Relaxed structures from a DFT study of interstitial H in amorphous In-Ga-Zn oxide (In:Ga:Zn = 1:3:6)

They can include metastable forms and reference structures, such as a clean host or a free molecule. Learned potentials proposed many of the starting structures, and made any amorphous part.

A periodic cell (Ga21HIn7O84Zn42, charge -1), relaxed in HSE06:
155
Lattice="12.4841 0 0 0 12.4841 0 0 0 12.4841" pbc="T T T"
O 6.873 2.934 0.011
Zn 1.09 5.15 0.112
Ga 3.572 7.523 0.073
Zn 11.259 3.765 0.446
O 0.418 10.81 0.363
Zn 6.189 4.672 0.494
O 9.627 2.725 0.787
Zn 2.221 11.447 0.853
O 2.434 6.184 1.03
O 1.478 0.781 1.082
O 11.127 0.421 1.187
O 8.056 0.223 1.278
In 10.713 6.953 1.326
O 9.115 5.599 1.408
O 0.229 8.162 1.44
O 4.746 1.27 1.477
O 0.5 3.83 1.475
O 6.106 10.281 1.507
Zn 6.611 1.741 1.552
Zn 3.84 3.049 1.59
O 4.426 7.648 1.701
Ga 9.586 1.2 1.82
O 5.155 4.519 2.095
O 10.18 8.78 2.167
Ga 0.16 0.335 2.284
Zn 3.856 5.89 2.445
Zn 1.189 6.796 2.447
Ga 5.615 8.789 2.438
Zn 7.359 11.341 2.62
O 2.775 11.28 2.681
Zn 8.721 4.303 2.752
O 7.169 7.958 2.861
Zn 4.215 12.46 2.852
O 7.488 2.655 3.011
Ga 1.053 3.267 3.102
O 11.834 6.495 3.144
In 12.056 9.22 3.099
O 2.85 3.17 3.231
Ga 8.783 8.777 3.309
O 12.109 11.343 3.365
O 0.211 1.696 3.504
O 6.055 12.324 3.547
O 9.67 0.858 3.642
O 10.426 3.804 3.629
O 2.63 6.587 3.841
O 8.635 10.54 3.768
Zn 5.994 3.76 3.892
O 4.896 9.217 4.056
Zn 1.677 11.126 4.196
Ga 11.466 5.137 4.266
Zn 10.277 11.451 4.331
Zn 11.019 2.137 4.369
O 7.574 4.889 4.377
Zn 7.188 6.727 4.378
O 1.42 9.156 4.356
Zn 3.188 8.432 4.482
Zn 8.142 1.742 4.575
O 0.701 4.444 4.583
O 8.945 7.523 4.637
O 3.957 0.835 4.826
Ga 3.813 2.753 4.793
O 11.298 8.929 5.035
Ga 5.563 0.048 5.258
Ga 1.867 5.777 5.337
Ga 10.369 7.525 5.712
O 10.661 5.649 5.883
In 5.796 9.251 5.902
O 1.399 11.782 5.902
O 7.111 0.754 6.012
Zn 8.668 4.761 6.015
H 5.327 3.805 6.143
Zn 0.5 8.8 6.071
O 11.464 1.717 6.158
O 2.52 2.541 6.235
O 8.837 2.808 6.168
O 6.468 7.222 6.159
O 3.308 5.296 6.348
O 0.683 6.829 6.274
O 10.251 11.405 6.304
Zn 2.704 0.529 6.424
O 3.94 8.266 6.403
O 5.069 11.175 6.393
O 6.007 3.92 6.816
Zn 12.178 11.974 6.763
Zn 0.637 2.354 6.881
Zn 4.773 6.434 6.898
O 7.539 9.739 6.932
In 8.228 11.705 7.071
Zn 7.174 2.399 7.221
Ga 10.114 2.064 7.325
Zn 12.077 5.712 7.413
O 9.905 7.978 7.429
Zn 2.769 3.977 7.621
Zn 10.347 9.834 7.603
O 12.32 9.884 7.615
In 7.887 7.534 7.714
O 0.764 4.083 7.861
O 8.445 5.452 7.87
O 3.849 0.574 8.016
Zn 3.275 8.925 7.995
O 0.427 0.754 8.1
O 9.202 0.725 8.152
Ga 4.948 11.603 8.219
O 10.555 3.215 8.655
O 5.406 6.113 8.704
O 6.719 11.901 8.688
Zn 5.781 4.239 8.786
O 1.791 8.106 8.814
O 7.057 2.827 9.078
Ga 9.507 4.66 9.118
O 4.27 10.135 9.063
O 3.795 3.471 9.202
O 11.191 5.669 9.221
Ga 0.537 9.402 9.229
O 9.418 10.495 9.293
Ga 3.648 1.637 9.508
O 7.261 8.3 9.514
Zn 7.39 10.205 9.546
Ga 0.854 0.092 9.721
In 12.401 3.91 9.747
Zn 9.979 12.436 9.708
Zn 6.834 1.093 9.859
O 1.487 10.843 9.862
Zn 2.178 6.922 10.238
In 5.77 7.181 10.444
O 5.023 0.989 10.505
O 2.114 1.206 10.463
O 1.47 5.163 10.629
O 11.919 8.723 10.56
O 11.684 12.451 10.583
Zn 3.14 10.145 10.701
Zn 11.264 6.804 10.782
Zn 3.328 4.397 10.93
O 9.103 4.351 10.895
Zn 9.911 9.313 10.877
O 8.544 0.991 11.013
O 3.904 6.29 11.137
O 6.939 10.991 11.369
O 12.252 2.889 11.45
O 2.29 8.508 11.608
Ga 8.522 2.802 11.726
O 9.725 7.582 11.725
O 4.939 8.729 11.65
O 6.714 5.992 11.803
Zn 8.582 6.025 12.05
O 9.826 10.929 12.049
Ga 8.303 11.944 12.092
Zn 4.172 0.923 12.172
Zn 1.378 2.153 12.211
Zn 0.532 8.996 12.245
O 3.847 11.318 12.171
O 3.213 3.001 12.262
Ga 5.472 10.359 12.287
Ga 11.48 11.755 12.264
O 11.695 5.722 12.387
